Relaxed crystal structures

Bi6TeO12 (R-3), relaxed in r2SCAN+rVV10:
{"group": "R-3", "cell": {"a": 10.405, "c": 9.326}, "sites": [["Bi", "18f", 0.0465, 0.2398, 0.6556], ["Te", "3a", 0, 0, 0], ["O", "18f", 0.0424, 0.1718, 0.8848], ["O", "18f", 0.039, 0.2027, 0.3907]]}
